Relaxed surfaces of NaBi4Ta32Hf2Cs (P4mm)

Miller indices refer to the conventional cell with roughly a = 4.7 Å, c = 35.9 Å. A slab's termination, or an adsorbate's site, needn't be the most stable one. Unless it was free, the lattice is the bulk crystal's, which may come from another functional.

A (001) slab (4 Bi, 1 Cs, 2 Hf, 1 Na and 32 Ta atoms), relaxed in r2SCAN+rVV10 with the first 32 atoms held:
40
Lattice="4.7377 0 0 0 4.7377 0 0 0 51.1642" pbc="T T F"
Ta 2.369 0 13.575
Ta 0 2.369 13.575
Ta 0 0 15.172
Ta 2.369 2.369 15.169
Ta 2.369 0 16.819
Ta 0 2.369 16.819
Ta 0 0 18.421
Ta 2.369 2.369 18.421
Ta 2.369 0 20.041
Ta 0 2.369 20.041
Ta 0 0 21.656
Ta 2.369 2.369 21.657
Ta 2.369 0 23.27
Ta 0 2.369 23.27
Ta 0 0 24.886
Ta 2.369 2.369 24.887
Ta 2.369 0 26.499
Ta 0 2.369 26.499
Ta 0 0 28.115
Ta 2.369 2.369 28.113
Ta 2.369 0 29.729
Ta 0 2.369 29.729
Ta 0 0 31.331
Ta 2.369 2.369 31.331
Ta 2.369 0 32.958
Ta 0 2.369 32.958
Ta 0 0 34.595
Ta 2.369 2.369 34.599
Ta 2.369 0 36.143
Ta 0 2.369 36.143
Hf 0 0 37.895
Hf 2.369 2.369 37.876
Na 2.369 2.369 8.06
Bi 2.369 0 10.238
Bi 0 2.369 10.238
Ta 0 0 12.093
Ta 2.369 2.369 12.085
Bi 2.369 0 40.02
Bi 0 2.369 40.02
Cs 0 0 43.053

A (211) slab (20 Bi, 5 Cs, 10 Hf, 5 Na and 160 Ta atoms), relaxed in r2SCAN+rVV10 with the first 77 atoms held:
200
Lattice="10.5938 0 0 -4.2375 36.1262 0 0 0 26.8607" pbc="T T F"
Ta 6.356 13.829 11.457
Ta 4.238 31.503 11.48
Ta 6.356 10.607 11.647
Ta 1.059 12.231 11.551
Ta -1.059 30.018 11.567
Ta 1.059 8.968 11.743
Ta 4.238 28.424 11.661
Ta 6.356 7.427 11.833
Ta -1.059 26.78 11.758
Hf 1.059 5.696 11.935
Ta -1.059 23.563 11.947
Ta 4.238 25.18 11.852
Ta 4.238 21.951 12.041
Bi 6.356 3.563 12.06
Ta -1.059 20.339 12.136
Ta 4.238 18.726 12.231
Ta -1.059 17.117 12.325
Na -3.178 35.456 12.309
Ta 4.238 15.503 12.42
Bi 2.119 33.403 12.43
Ta -1.059 13.892 12.515
Ta -3.178 31.558 12.538
Ta 4.238 12.293 12.609
Ta 2.119 30.08 12.625
Ta -1.059 10.669 12.704
Ta -3.178 28.489 12.719
Ta 4.238 9.034 12.8
Ta 2.119 26.842 12.815
Ta 9.534 7.489 12.891
Ta 7.416 25.242 12.909
Hf 4.238 5.74 12.994
Ta 2.119 23.626 13.004
Bi 9.534 3.625 13.118
Ta 7.416 22.012 13.099
Ta 2.119 20.401 13.194
Cs 4.238 0.669 13.292
Ta 7.416 18.787 13.288
Ta 2.119 17.179 13.383
Ta 7.416 15.567 13.478
Bi 5.297 33.465 13.487
Ta 2.119 13.954 13.572
Ta 0 31.627 13.595
Ta 7.416 12.355 13.666
Ta 5.297 30.142 13.683
Ta 2.119 10.731 13.762
Ta 0 28.548 13.776
Ta 2.119 7.551 13.949
Ta 7.416 9.093 13.858
Ta 5.297 26.904 13.873
Ta 0 25.304 13.967
Hf 7.416 5.821 14.05
Ta 5.297 23.688 14.062
Bi 2.119 3.687 14.176
Ta 0 22.075 14.157
Ta 0 18.85 14.346
Ta 5.297 20.464 14.251
Ta 5.297 17.241 14.441
Na 3.178 35.58 14.424
Ta 0 15.627 14.535
Bi -2.119 33.527 14.545
Ta 5.297 14.016 14.63
Ta 0 12.417 14.724
Ta -2.119 30.204 14.74
Ta 3.178 31.683 14.653
Ta 5.297 10.793 14.819
Ta 3.178 28.613 14.834
Ta 0 9.159 14.915
Ta -2.119 26.966 14.93
Ta 5.297 7.613 15.006
Ta 3.178 25.366 15.024
Hf 0 5.864 15.109
Ta -2.119 23.75 15.119
Bi 5.297 3.749 15.233
Ta 3.178 22.136 15.214
Ta -2.119 20.526 15.309
Cs 0 0.794 15.407
Ta 3.178 18.912 15.404
Cs -3.822 33.323 5.981
Bi -0.338 31.892 7.082
Bi 7.338 4.826 7.617
Ta 5.638 30.658 8.315
Hf 2.473 6.284 8.448
Bi 3.243 32.428 8.41
Ta 2.171 15.205 8.51
Ta 0.193 29.527 8.523
Ta 7.433 13.596 8.606
Bi -0.13 4.768 8.693
Ta 2.157 12.109 8.689
Ta 5.428 27.984 8.695
Na 0.644 34.383 8.729
Ta 7.724 7.433 8.772
Ta 2.239 9.05 8.777
Ta 7.513 10.443 8.769
Ta 0.111 26.551 8.854
Ta 5.389 24.949 8.962
Ta 5.409 21.744 9.149
Ta 0.098 23.38 9.063
Ta 0.104 20.171 9.226
Ta -2.112 31.104 9.226
Ta 0.125 16.98 9.289
Ta 5.424 18.583 9.306
Ta 0.004 13.78 9.405
Ta 5.297 15.339 9.403
Ta 5.336 12.112 9.474
Ta -2.098 28.209 9.52
Ta 3.274 29.688 9.46
Ta 5.367 8.861 9.608
Ta 0.002 10.517 9.568
Hf 5.498 5.714 9.705
Ta 0.075 7.492 9.74
Ta 3.195 26.576 9.657
Cs 8.642 1.441 9.754
Ta -2.049 25.037 9.757
Ta 3.251 23.409 9.87
Bi 6.276 33.071 9.918
Ta 3.253 20.212 10.035
Ta -2.044 21.812 9.955
Ta -2.042 18.605 10.129
Ta 3.191 17.048 10.208
Ta 1.116 31.396 10.224
Ta 8.447 15.438 10.297
Bi 3.115 4.092 10.428
Ta 3.164 13.795 10.481
Ta 8.47 12.199 10.569
Ta 6.367 29.842 10.596
Ta 3.198 10.577 10.656
Ta 1.079 28.286 10.711
Hf 8.486 5.553 10.79
Ta 3.223 7.395 10.809
Ta 8.472 8.974 10.799
Ta 6.366 26.693 10.774
Ta 6.352 23.497 10.943
Ta 1.058 25.095 10.869
Ta 1.048 21.883 11.042
Ta 6.357 20.276 11.142
Bi -1.084 33.205 11.133
Ta 1.043 18.678 11.223
Ta 6.338 17.061 11.304
Ta 1.051 15.466 11.373
Ta 8.477 17.289 15.494
Ta 8.483 14.083 15.638
Ta 3.195 15.684 15.554
Ta 3.179 12.492 15.711
Ta 1.041 30.161 15.733
Ta 3.179 9.273 15.842
Ta 8.46 10.885 15.792
Ta 6.341 28.594 15.762
Ta 6.34 31.79 15.832
Ta 1.037 26.993 15.901
Ta 8.448 7.696 16.027
Ta 6.356 25.406 16.014
Bi 1.146 33.453 16.042
Ta 1.058 23.815 16.13
Ta 6.364 22.201 16.24
Hf 3.183 5.861 16.3
Ta 1.068 20.58 16.3
Ta 6.378 18.978 16.39
Ta 1.08 17.317 16.557
Ta 0.992 14.148 16.732
Ta 6.343 15.717 16.65
Bi 8.532 4.424 16.796
Ta 6.295 12.54 16.826
Ta 1.049 10.966 16.888
Ta 4.147 30.111 16.864
Ta -1.061 31.638 16.871
Ta 6.291 9.318 17.041
Ta -1.097 28.678 16.967
Ta 0.993 7.901 17.069
Ta -1.136 25.503 17.13
Ta 4.215 27.026 17.076
Ta 4.161 23.881 17.212
Hf 6.179 6.188 17.319
Ta -1.129 22.28 17.294
Ta 4.251 17.41 17.449
Ta 4.181 20.653 17.382
Ta 4.128 14.178 17.544
Ta -1.055 18.99 17.456
Bi 4.261 32.962 17.545
Ta -1.159 12.627 17.62
Ta -1.178 15.797 17.576
Ta 4.135 10.985 17.699
Ta 9.42 9.578 17.832
Ta 7.278 27.145 17.848
Ta 1.913 28.537 17.835
Ta -3.445 30.134 17.769
Ta 2.011 25.528 17.949
Ta 1.827 31.262 17.911
Ta 3.95 8.008 18.036
Ta 7.32 23.952 18.015
Ta 2.016 22.318 18.098
Ta 7.389 20.708 18.192
Ta 7.371 17.579 18.344
Ta 2.096 19.161 18.251
Bi 1.218 5.305 18.434
Hf 9.226 6.833 18.487
Cs 5.602 2.089 18.678
Bi -2.905 32.752 18.745
Bi 4.385 5.659 19.575
Na 4.408 28.8 19.95
Na -0.8 29.987 19.898

A (111) slab (16 Bi, 4 Cs, 8 Hf, 4 Na and 128 Ta atoms), relaxed in r2SCAN+rVV10 with the first 58 atoms held:
160
Lattice="6.7001 0 0 3.35 36.2193 0 0 0 29.6044" pbc="T T F"
Ta 5.025 28.471 12.443
Ta 8.375 28.471 12.443
Ta 3.35 10.67 12.472
Ta 6.7 10.67 12.472
Ta 3.35 13.892 12.771
Ta 6.7 13.891 12.771
Bi 5.025 32.325 12.801
Bi 8.375 32.325 12.801
Ta 3.35 17.108 13.07
Ta 6.7 17.108 13.07
Bi 1.675 2.376 13.384
Bi 5.025 2.376 13.384
Ta 3.35 20.321 13.368
Ta 6.7 20.323 13.369
Ta 1.675 5.69 13.692
Ta 5.025 5.69 13.692
Ta 3.35 23.524 13.666
Ta 6.7 23.524 13.666
Ta 1.675 8.919 13.992
Ta 5.025 8.919 13.992
Ta 3.35 26.778 13.968
Ta 6.7 26.774 13.968
Ta 1.675 12.128 14.29
Ta 5.025 12.128 14.29
Hf 3.35 30.042 14.271
Hf 6.7 30.06 14.273
Ta 1.675 15.344 14.588
Ta 5.025 15.344 14.588
Cs 6.7 35.118 14.743
Na 6.7 0.173 14.861
Ta 5.025 18.558 14.887
Ta 8.375 18.558 14.887
Ta 3.35 4.054 15.222
Ta 6.7 4.06 15.222
Ta 5.025 21.775 15.186
Ta 8.375 21.775 15.186
Ta 3.35 7.125 15.507
Ta 6.7 7.122 15.507
Ta 5.025 24.989 15.484
Ta 8.375 24.989 15.484
Ta 3.35 10.36 15.808
Ta 6.7 10.36 15.808
Ta 5.025 28.161 15.779
Ta 8.375 28.161 15.779
Ta 3.35 13.581 16.107
Ta 6.7 13.582 16.107
Bi 5.025 32.015 16.137
Bi 8.375 32.015 16.137
Ta 3.35 16.798 16.406
Ta 6.7 16.798 16.406
Bi 1.675 2.066 16.719
Bi 5.025 2.066 16.719
Ta 3.35 20.013 16.704
Ta 6.7 20.011 16.704
Ta 1.675 5.38 17.027
Ta 5.025 5.38 17.027
Ta 3.35 23.214 17.002
Ta 6.7 23.215 17.002
Na 5.026 7.407 6.043
Ta 3.348 5.383 8.378
Ta 6.702 5.385 8.372
Bi 5.087 31.354 8.351
Bi 8.274 31.357 8.354
Ta 5.027 19.214 8.477
Ta 8.373 19.214 8.478
Ta 5.026 22.336 8.756
Ta 8.374 22.335 8.756
Ta 3.322 7.977 8.923
Ta 6.726 7.976 8.92
Ta 5.019 25.518 9.075
Ta 8.381 25.518 9.075
Ta 4.872 28.638 9.32
Ta 8.533 28.641 9.315
Bi 1.661 3.13 9.413
Bi 5.038 3.134 9.419
Ta 3.347 10.97 9.37
Ta 6.704 10.968 9.37
Ta 3.349 14.214 9.673
Ta 6.701 14.215 9.673
Ta 3.351 17.398 9.715
Ta 6.7 17.397 9.714
Cs 3.344 34.604 9.831
Ta 3.35 20.568 10.09
Ta 6.7 20.567 10.092
Ta 1.672 6.134 10.359
Ta 5.027 6.149 10.353
Ta 3.35 23.78 10.375
Ta 6.7 23.792 10.363
Ta 6.701 27.061 10.631
Ta 1.675 9.263 10.722
Ta 5.025 9.251 10.713
Ta 3.35 26.984 10.722
Hf 6.697 30.416 10.846
Hf 3.348 30.481 10.864
Na 3.351 0.992 11.043
Ta 1.675 12.449 10.98
Ta 5.025 12.443 10.975
Ta 1.675 15.655 11.258
Ta 5.025 15.653 11.257
Ta 5.025 18.823 11.535
Ta 8.375 18.823 11.535
Ta 3.352 4.359 11.781
Ta 6.698 4.352 11.783
Ta 5.026 22.06 11.853
Ta 8.374 22.06 11.853
Ta 3.35 7.456 12.217
Ta 6.699 7.455 12.217
Ta 5.043 25.258 12.161
Ta 8.357 25.258 12.161
Ta 1.675 8.63 17.322
Ta 5.025 8.63 17.321
Ta 3.35 26.496 17.323
Ta 6.7 26.495 17.321
Ta 1.675 11.841 17.612
Ta 5.025 11.841 17.613
Hf 3.35 29.784 17.695
Hf 6.7 29.782 17.696
Ta 1.675 15.071 17.936
Ta 5.025 15.071 17.937
Ta 5.024 18.24 18.217
Ta 8.376 18.24 18.217
Ta 5.025 21.442 18.491
Ta 8.375 21.443 18.491
Ta 3.351 3.706 18.688
Ta 6.7 3.678 18.682
Ta 5.023 24.645 18.746
Ta 8.377 24.645 18.746
Ta 3.349 6.89 18.82
Ta 6.701 6.893 18.815
Cs 3.355 34.338 18.901
Na 3.359 0.438 19.09
Ta 3.35 10.107 19.101
Ta 6.7 10.108 19.101
Ta 5.02 27.828 19.186
Ta 8.381 27.828 19.186
Ta 3.35 13.328 19.385
Ta 6.7 13.329 19.384
Ta 3.35 16.502 19.755
Ta 6.7 16.502 19.754
Ta 3.35 19.68 19.81
Ta 6.7 19.678 19.808
Ta 3.35 22.881 20.093
Ta 6.7 22.88 20.09
Bi 5.026 30.948 20.116
Bi 8.375 30.948 20.116
Ta 1.661 5.214 20.154
Ta 5.04 5.221 20.154
Ta 1.675 8.426 20.431
Ta 5.026 8.425 20.431
Ta 6.701 25.941 20.431
Ta 3.35 25.956 20.435
Ta 1.674 11.562 20.723
Ta 5.026 11.562 20.724
Bi 1.645 2.403 20.915
Bi 5.054 2.419 20.926
Ta 1.675 14.684 20.997
Ta 5.024 14.685 20.996
Hf 3.35 28.698 21.315
Hf 6.701 28.671 21.28
Cs 6.697 31.949 23.416

A (101) slab (12 Bi, 3 Cs, 6 Hf, 3 Na and 96 Ta atoms), relaxed in r2SCAN+rVV10 with the first 46 atoms held:
120
Lattice="4.7377 0 0 0 36.3739 0 0 0 30.3041" pbc="T T F"
Hf 2.369 29.606 12.441
Ta 2.369 11.613 12.467
Ta 0 13.215 12.677
Bi 0 31.724 12.719
Ta 2.369 14.816 12.887
Ta 0 16.418 13.098
Ta 2.369 18.016 13.308
Na 2.369 35.929 13.272
Bi 0 1.594 13.54
Ta 0 19.619 13.518
Ta 2.369 21.219 13.729
Ta 2.369 3.426 13.78
Ta 0 22.807 13.937
Ta 0 4.895 13.973
Ta 2.369 24.42 14.149
Ta 2.369 6.475 14.181
Ta 0 8.11 14.396
Ta 0 26.043 14.362
Ta 2.369 9.699 14.604
Ta 2.369 27.578 14.564
Ta 0 11.305 14.815
Hf 0 29.316 14.792
Ta 2.369 12.908 15.026
Bi 2.369 31.416 15.068
Ta 0 14.507 15.236
Ta 2.369 16.11 15.447
Cs 0 34.352 15.454
Ta 0 17.708 15.656
Bi 2.369 1.286 15.888
Ta 2.369 19.309 15.867
Ta 0 3.111 16.128
Ta 0 20.911 16.077
Ta 2.369 4.586 16.322
Ta 2.369 22.499 16.286
Ta 0 6.169 16.53
Ta 0 24.112 16.498
Ta 2.369 7.802 16.744
Ta 2.369 25.739 16.711
Ta 0 27.27 16.913
Ta 0 9.391 16.953
Hf 2.369 28.989 17.138
Ta 2.369 10.996 17.164
Ta 0 12.598 17.374
Bi 0 31.107 17.417
Ta 2.369 14.198 17.585
Ta 0 15.801 17.795
Na 2.369 1.426 7.575
Bi 0 3.388 7.785
Ta 2.369 15.484 8.546
Ta 0 17.098 8.591
Ta 2.369 18.552 8.774
Ta 0 20.226 9.026
Bi 2.369 30.907 9.001
Ta 2.369 4.398 9.097
Ta 2.369 21.828 9.203
Ta 0 5.845 9.341
Ta 0 23.356 9.39
Ta 2.369 7.26 9.618
Ta 2.369 25 9.649
Cs 0 34.034 9.72
Ta 0 8.858 9.842
Ta 0 26.574 9.837
Ta 2.369 10.332 10.001
Ta 2.369 28.052 9.968
Ta 0 11.906 10.183
Hf 0 29.861 10.222
Ta 2.369 13.439 10.396
Ta 0 15.05 10.453
Ta 2.369 16.71 10.848
Bi 2.369 2.004 10.901
Ta 0 18.303 11.028
Ta 0 3.795 11.239
Ta 2.369 19.914 11.2
Ta 0 21.518 11.439
Ta 2.369 5.28 11.643
Ta 2.369 23.097 11.656
Ta 0 6.868 11.911
Ta 0 24.701 11.852
Ta 2.369 8.462 12.127
Ta 2.369 26.326 12.081
Ta 0 10.039 12.326
Ta 0 27.882 12.28
Ta 2.369 17.382 17.963
Ta 0 18.976 18.164
Ta 2.369 20.57 18.363
Bi 0 1.01 18.455
Ta 0 22.163 18.551
Ta 2.369 2.786 18.667
Ta 0 4.319 18.67
Ta 2.369 5.915 18.825
Ta 2.369 23.756 18.764
Ta 0 7.535 19.04
Ta 0 25.38 18.995
Ta 2.369 9.136 19.211
Ta 2.369 26.948 19.267
Ta 0 10.723 19.411
Na 2.369 35.583 19.544
Hf 0 28.549 19.648
Ta 2.369 12.393 19.816
Ta 0 14.001 19.854
Bi 2.369 30.352 20.031
Ta 2.369 15.544 20.082
Ta 0 17.115 20.246
Ta 2.369 18.675 20.413
Ta 0 20.29 20.61
Ta 2.369 21.812 20.817
Ta 0 2.733 20.895
Ta 2.369 4.249 21.017
Ta 0 23.381 21.011
Ta 0 5.694 21.105
Ta 2.369 24.936 21.242
Ta 2.369 7.312 21.255
Ta 0 8.9 21.495
Ta 0 26.32 21.56
Ta 2.369 10.35 21.668
Ta 0 11.967 21.71
Bi 2.369 1.427 21.846
Hf 2.369 28.029 21.992
Cs 0 32.141 22.479
Bi 0 28.496 23.549

A (101) slab (20 Bi, 5 Cs, 10 Hf, 5 Na and 160 Ta atoms), relaxed in r2SCAN+rVV10 with the first 46 atoms held:
200
Lattice="4.7377 0 0 0 36.3739 0 0 0 39.6987" pbc="T T F"
Hf 2.369 28.989 17.138
Ta 2.369 10.996 17.164
Ta 0 12.598 17.374
Bi 0 31.107 17.417
Ta 2.369 14.198 17.585
Ta 0 15.801 17.795
Ta 2.369 17.399 18.005
Na 2.369 35.312 17.969
Bi 0 0.977 18.237
Ta 0 19.002 18.216
Ta 2.369 20.602 18.426
Ta 2.369 2.809 18.478
Ta 0 22.19 18.634
Ta 0 4.278 18.671
Ta 2.369 23.803 18.846
Ta 2.369 5.858 18.878
Ta 0 7.493 19.093
Ta 0 25.426 19.06
Ta 2.369 9.082 19.302
Ta 2.369 26.961 19.261
Ta 0 10.688 19.513
Hf 0 28.698 19.489
Ta 2.369 12.291 19.723
Bi 2.369 30.799 19.765
Ta 0 13.89 19.933
Ta 2.369 15.493 20.144
Cs 0 33.734 20.151
Ta 0 17.091 20.354
Bi 2.369 0.669 20.586
Ta 2.369 18.691 20.564
Ta 0 2.494 20.825
Ta 0 20.294 20.775
Ta 2.369 3.969 21.019
Ta 2.369 21.882 20.983
Ta 0 5.552 21.227
Ta 0 23.495 21.195
Ta 2.369 7.185 21.442
Ta 2.369 25.122 21.409
Ta 0 26.653 21.61
Ta 0 8.773 21.65
Hf 2.369 28.372 21.836
Ta 2.369 10.379 21.861
Ta 0 11.981 22.072
Bi 0 30.49 22.114
Ta 2.369 13.581 22.282
Ta 0 15.184 22.492
Na 2.369 1.771 7.256
Bi 0 3.809 7.466
Bi 2.369 30.316 8.241
Ta 2.369 15.466 8.61
Ta 0 17.083 8.661
Cs 0 33.379 8.746
Ta 2.369 4.739 8.836
Ta 2.369 18.529 8.871
Ta 0 20.171 9.138
Ta 0 6.116 9.236
Ta 2.369 21.75 9.316
Ta 0 23.251 9.472
Ta 2.369 7.498 9.577
Hf 0 29.446 9.618
Ta 2.369 24.804 9.673
Ta 2.369 27.742 9.737
Ta 0 26.334 9.76
Ta 0 9.026 9.875
Ta 2.369 10.44 10.077
Ta 0 11.972 10.24
Bi 2.369 2.311 10.473
Ta 2.369 13.431 10.459
Ta 0 15.027 10.503
Ta 2.369 16.675 10.921
Ta 0 3.981 10.991
Ta 0 18.259 11.125
Ta 2.369 19.87 11.323
Ta 2.369 5.414 11.501
Ta 0 21.479 11.574
Ta 2.369 23.059 11.796
Ta 0 6.965 11.892
Ta 0 24.662 11.954
Hf 2.369 29.553 12.031
Bi 0 31.307 11.986
Ta 2.369 26.301 12.093
Ta 0 27.884 12.109
Na 2.369 36.149 12.112
Ta 2.369 8.518 12.196
Ta 0 10.074 12.423
Ta 2.369 11.631 12.614
Ta 0 13.22 12.775
Ta 2.369 14.775 12.963
Bi 0 1.737 13.149
Ta 0 16.341 13.169
Ta 2.369 17.965 13.401
Ta 2.369 3.41 13.488
Ta 0 19.576 13.621
Ta 0 4.865 13.834
Ta 2.369 21.195 13.853
Ta 0 22.824 14.063
Ta 2.369 6.439 14.169
Ta 2.369 24.475 14.24
Ta 0 26.165 14.366
Ta 0 8.076 14.467
Ta 2.369 27.758 14.499
Hf 0 29.406 14.631
Ta 2.369 9.678 14.708
Cs 0 34.195 14.775
Ta 0 11.3 14.904
Bi 2.369 31.168 14.865
Ta 2.369 12.916 15.09
Ta 0 14.5 15.303
Ta 2.369 16.094 15.482
Bi 2.369 1.294 15.708
Ta 0 17.69 15.698
Ta 2.369 19.298 15.925
Ta 0 3.056 16.002
Ta 0 20.918 16.127
Ta 2.369 4.513 16.242
Ta 2.369 22.536 16.332
Ta 0 6.102 16.497
Ta 0 24.179 16.533
Ta 2.369 25.832 16.699
Ta 2.369 7.74 16.758
Ta 0 27.351 16.881
Ta 0 9.362 16.979
Ta 2.369 16.786 22.659
Ta 0 18.4 22.856
Bi 0 0.353 23.101
Ta 2.369 20.02 23.07
Na 2.369 34.585 23.094
Ta 2.369 2.128 23.277
Ta 0 21.636 23.292
Ta 0 3.597 23.424
Ta 2.369 23.273 23.536
Ta 2.369 5.192 23.597
Ta 0 6.844 23.752
Ta 0 24.916 23.807
Ta 2.369 8.468 23.961
Ta 2.369 26.441 24.041
Ta 0 10.095 24.165
Hf 0 28.104 24.216
Ta 2.369 11.71 24.358
Bi 2.369 30.099 24.517
Ta 0 13.298 24.581
Ta 2.369 14.901 24.772
Ta 0 16.5 24.96
Ta 2.369 18.098 25.147
Ta 0 19.706 25.344
Ta 2.369 21.32 25.561
Bi 2.369 0.099 25.687
Ta 0 1.821 25.777
Ta 2.369 3.309 25.828
Ta 0 22.959 25.821
Ta 0 4.93 25.923
Cs 0 33.08 26.019
Ta 2.369 6.612 26.063
Ta 0 8.244 26.233
Ta 2.369 24.604 26.15
Ta 2.369 9.894 26.459
Ta 0 26.17 26.452
Ta 0 11.488 26.677
Hf 2.369 27.781 26.799
Ta 2.369 13.051 26.89
Ta 0 14.642 27.076
Bi 0 29.465 27.088
Ta 2.369 16.202 27.261
Ta 0 17.781 27.441
Ta 2.369 19.357 27.631
Ta 0 20.935 27.825
Ta 2.369 22.505 28.078
Ta 0 3.227 28.216
Ta 2.369 4.83 28.227
Ta 2.369 1.705 28.339
Bi 0 36.304 28.327
Ta 0 6.45 28.352
Ta 0 24.104 28.396
Ta 2.369 8.045 28.505
Ta 0 9.627 28.706
Ta 2.369 25.621 28.806
Ta 2.369 11.294 29.137
Ta 0 12.889 29.186
Hf 0 27.168 29.342
Ta 2.369 14.386 29.428
Ta 0 15.938 29.577
Ta 2.369 17.456 29.739
Na 2.369 34.696 29.756
Ta 0 19.027 29.925
Bi 2.369 28.854 29.854
Ta 2.369 20.513 30.143
Ta 0 22.001 30.373
Ta 0 1.841 30.598
Ta 2.369 3.339 30.557
Ta 0 4.764 30.573
Ta 2.369 6.321 30.633
Ta 2.369 23.507 30.671
Ta 0 7.858 30.826
Ta 2.369 9.293 30.993
Ta 0 10.882 31.027
Ta 0 24.824 31.071
Bi 2.369 0.69 31.74
Hf 2.369 26.462 31.668
Cs 0 30.474 32.363
Bi 0 26.776 33.27
